Relaxed surfaces of NiMgO2 (P4/mmm)

Miller indices refer to the conventional cell with roughly a = 3.0 Å, c = 4.2 Å. A slab's termination, or an adsorbate's site, needn't be the most stable one. Unless it was free, the lattice is the bulk crystal's, which may come from another functional.

A (001) slab (6 Mg, 6 Ni and 12 O atoms), relaxed in r2SCAN+U with the first 8 atoms held:
24
Lattice="2.964 0 0 0 5.9245 0 0 0 24.7756" pbc="T T F"
O 0 0 11.342
Mg 1.482 1.481 11.342
O 0 2.962 11.342
Mg 1.482 4.443 11.342
Ni 0 0 13.433
O 1.482 1.481 13.433
Ni 0 2.962 13.433
O 1.482 4.443 13.433
O 0 0 7.131
O 0 2.962 7.131
Mg 1.482 1.481 7.208
Mg 1.482 4.443 7.208
Ni 0 0 9.242
Ni 0 2.962 9.242
O 1.482 1.481 9.26
O 1.482 4.443 9.26
O 0 0 15.519
Mg 1.482 1.481 15.529
O 0 2.962 15.519
Mg 1.482 4.443 15.529
Ni 0 0 17.592
O 1.482 1.481 17.608
Ni 0 2.962 17.592
O 1.482 4.443 17.608

A (110) slab (10 Mg, 10 Ni and 20 O atoms), relaxed in r2SCAN+U:
40
Lattice="5.9204 0 0 0.0116 5.9204 0 0 0 22.701" pbc="T T F"
O 1.484 1.481 7.146
O 4.45 4.441 7.146
Ni 0.002 0.002 7.195
Mg 2.96 0 7.187
O 4.443 1.48 7.158
Mg 0.006 2.96 7.187
Ni 2.968 2.962 7.195
O 1.489 4.44 7.158
Ni 1.482 1.479 9.242
Ni 4.448 4.439 9.242
Mg 4.442 1.479 9.256
O 2.964 2.958 9.256
O 5.925 2.959 9.264
Mg 1.488 4.439 9.256
O 2.971 5.919 9.264
O 5.93 5.918 9.256
O 1.481 1.478 11.35
O 4.441 1.478 11.35
Ni 2.964 2.958 11.35
Mg 5.924 2.958 11.35
O 1.487 4.439 11.35
O 4.447 4.439 11.35
Mg 2.97 5.919 11.35
Ni 5.93 5.919 11.35
Mg 4.441 1.478 13.445
O 2.964 2.959 13.445
O 5.924 2.958 13.437
Mg 1.487 4.438 13.445
O 2.969 5.918 13.437
O 5.93 5.919 13.445
Ni 1.481 1.478 13.459
Ni 4.447 4.438 13.459
O 4.44 1.477 15.543
Ni 2.961 2.955 15.506
Mg 5.923 2.957 15.513
O 1.485 4.437 15.543
Mg 2.968 5.917 15.513
Ni 5.927 5.915 15.506
O 1.479 1.476 15.555
O 4.445 4.436 15.555
